Relaxed structures: I-42d MgGeP2(001) on Pm-3m KZnF3(100)

1 cell of MgGeP2(001) on 2 of KZnF3(100), with [100] along [011]; the film is strained by −0.7% and −0.7% in the plane and +1.0% along its normal. The learned potential PET-MAD placed the film on the substrate, for up to three pairs of terminations. DFT then relaxed up to 6 Å on each side of the interface, with the rest of the substrate held and the rest of the film rigid, and the same atoms of each slab alone.

The interface (30 F, 7 Ge, 10 K, 7 Mg, 14 P and 10 Zn atoms), relaxed in r2SCAN+rVV10:
78
Lattice="4.0344 4.0344 0 -4.0344 4.0344 0 0 0 51.2" pbc="T T F"
F 2.012 2.016 6.521
F 2.012 6.05 6.521
K -0.003 4.032 6.689
K 4.032 4.032 6.689
Zn 2.014 2.017 8.514
Zn 2.014 6.051 8.514
F -0.003 2.014 8.557
F -2.021 4.034 8.557
F 2.014 4.034 8.557
F -0.003 6.049 8.557
F 2.016 2.016 10.543
F 2.016 6.05 10.543
K -0.002 4.03 10.579
K -0.002 8.065 10.579
Zn -2.017 2.017 12.559
F 0 2.017 12.559
Zn 2.017 2.017 12.559
F -2.017 4.034 12.559
F 2.017 4.034 12.559
F 0 6.052 12.559
K 0 0 14.576
F -2.017 2.017 14.576
F 2.017 2.017 14.576
K 0 4.034 14.576
Zn -2.017 2.017 16.594
F 0 2.017 16.594
Zn 2.017 2.017 16.594
F -2.017 4.034 16.594
F 2.017 4.034 16.594
F 0 6.052 16.594
K 0 0 18.611
F -2.017 2.017 18.611
F 2.017 2.017 18.611
K 0 4.034 18.611
F 2.021 4.024 20.498
F 0.015 2.021 20.642
Zn 2.02 6.042 20.609
F -0.001 6.059 20.607
Zn 2.027 2.03 20.652
F -2.013 4.042 20.697
K 0.037 4.04 22.55
K 4.005 4.051 22.578
F 1.991 5.752 22.582
F 2.091 2.279 22.718
F -2.022 3.991 24.025
Zn -1.975 2.105 24.535
F -0.01 2.223 24.481
Zn -1.99 5.917 24.7
F 0.107 6.13 24.705
F 2.35 4.272 25.306
P -2.332 4.859 26.74
Mg 3.162 4.147 27.041
Ge -0.261 3.993 27.431
P -1.566 6.017 28.425
P -1.139 2.141 28.587
Mg 0.703 5.832 29.749
Ge 0.669 1.849 29.981
P -3.437 3.909 31.21
P 0.822 3.777 31.252
Mg -1.305 3.873 32.573
Ge 2.73 3.874 32.576
P -1.428 1.739 33.91
P -1.183 6.007 33.91
Mg 0.712 1.857 35.244
Ge 0.712 5.893 35.249
P -3.203 3.754 36.584
P 0.593 3.994 36.583
Ge -1.305 3.874 37.922
Mg 2.729 3.873 37.919
P -1.197 1.963 39.231
P -1.39 5.775 39.286
Ge 0.691 1.872 40.549
Mg 0.765 5.85 40.659
P -3.408 4.028 41.913
P 0.744 3.692 42.029
Ge 2.798 3.345 43.06
Mg -1.398 4.199 43.448
P -0.541 6.169 44.712

The strained slab of I-42d MgGeP2(001) alone (7 Ge, 7 Mg and 14 P atoms), relaxed in r2SCAN+rVV10:
28
Lattice="4.0344 4.0344 0 -4.0344 4.0344 0 0 0 32" pbc="T T F"
P -2.246 4.979 6.896
Ge -0.267 4.003 7.758
Mg 3.561 4.126 7.857
P -1.558 5.976 8.729
P -1.13 2.197 9.023
Mg 0.697 5.777 10.124
Ge 0.717 1.856 10.37
P 0.868 3.765 11.65
P -3.405 3.891 11.573
Mg -1.265 3.871 12.956
Ge 2.77 3.871 12.959
P -1.388 1.737 14.293
P -1.143 6.005 14.293
Mg 0.751 1.854 15.627
Ge 0.752 5.89 15.632
P -3.162 3.752 16.967
P 0.633 3.991 16.966
Ge -1.265 3.871 18.305
Mg 2.769 3.871 18.302
P -1.157 1.96 19.614
P -1.35 5.772 19.669
Ge 0.731 1.869 20.932
Mg 0.805 5.848 21.042
P -3.368 4.026 22.296
P 0.784 3.689 22.413
Ge 2.838 3.343 23.443
Mg -1.358 4.197 23.831
P -0.501 6.166 25.095

The interface (30 F, 7 Ge, 10 K, 7 Mg, 14 P and 10 Zn atoms), relaxed in r2SCAN+rVV10:
78
Lattice="4.0344 4.0344 0 -4.0344 4.0344 0 0 0 51.84" pbc="T T F"
F -0.006 2.02 6.54
F -2.027 4.033 6.537
F 2.008 4.033 6.537
F -0.006 6.055 6.54
Zn 2.01 2.018 6.605
Zn 2.01 6.052 6.605
K -0.005 4.034 8.524
K 4.029 4.034 8.524
F 2.013 2.017 8.592
F 2.013 6.051 8.592
F -0.004 2.017 10.602
Zn 2.013 2.019 10.607
F -2.022 4.036 10.603
F 2.012 4.036 10.603
F -0.004 6.051 10.602
Zn 2.013 6.053 10.607
K 0 0 12.617
F -2.017 2.017 12.617
F 2.017 2.017 12.617
K 0 4.034 12.617
Zn -2.017 2.017 14.634
F 0 2.017 14.634
Zn 2.017 2.017 14.634
F -2.017 4.034 14.634
F 2.017 4.034 14.634
F 0 6.052 14.634
K 0 0 16.651
F -2.017 2.017 16.651
F 2.017 2.017 16.651
K 0 4.034 16.651
Zn -2.017 2.017 18.669
F 0 2.017 18.669
Zn 2.017 2.017 18.669
F -2.017 4.034 18.669
F 2.017 4.034 18.669
F 0 6.052 18.669
K -0.006 0.006 20.684
F -2.018 2.066 20.734
K -0.006 4.038 20.713
F -2.031 6 20.652
Zn 2.008 2.028 22.642
F 2.026 3.99 22.609
F -0.068 6.066 22.722
Zn 1.991 6.058 22.745
F 0.046 2.068 22.756
F -2.037 4.099 22.828
K 3.932 4.123 24.637
F 1.988 5.862 24.62
K -0.061 4.025 25.027
F 2.155 2.301 25.627
P -2.9 3.028 27.187
Mg -1.568 6.301 27.547
Ge -0.909 2.111 27.985
P -2.195 4.107 28.938
P 2.292 4.279 29.126
Mg 0.079 3.949 30.281
Ge 0.065 8.002 30.531
P 0.188 1.88 31.786
P -0.039 6.037 31.763
Mg -1.944 1.966 33.119
Ge -1.943 6.001 33.122
P 1.968 3.866 34.456
P -1.822 4.1 34.456
Mg -3.961 3.984 35.79
Ge 0.073 3.985 35.795
P -0.045 2.086 37.129
P 0.193 5.881 37.13
Ge -1.943 1.967 38.468
Mg -1.944 6.001 38.465
P -2.028 3.867 39.832
P 2.199 4.09 39.777
Ge -3.982 3.999 41.095
Mg 0.126 3.943 41.205
P -0.012 6.155 42.459
P 0.106 1.784 42.575
Ge -1.875 5.472 43.606
Mg -2.036 2.292 43.994
P -1.179 4.262 45.258
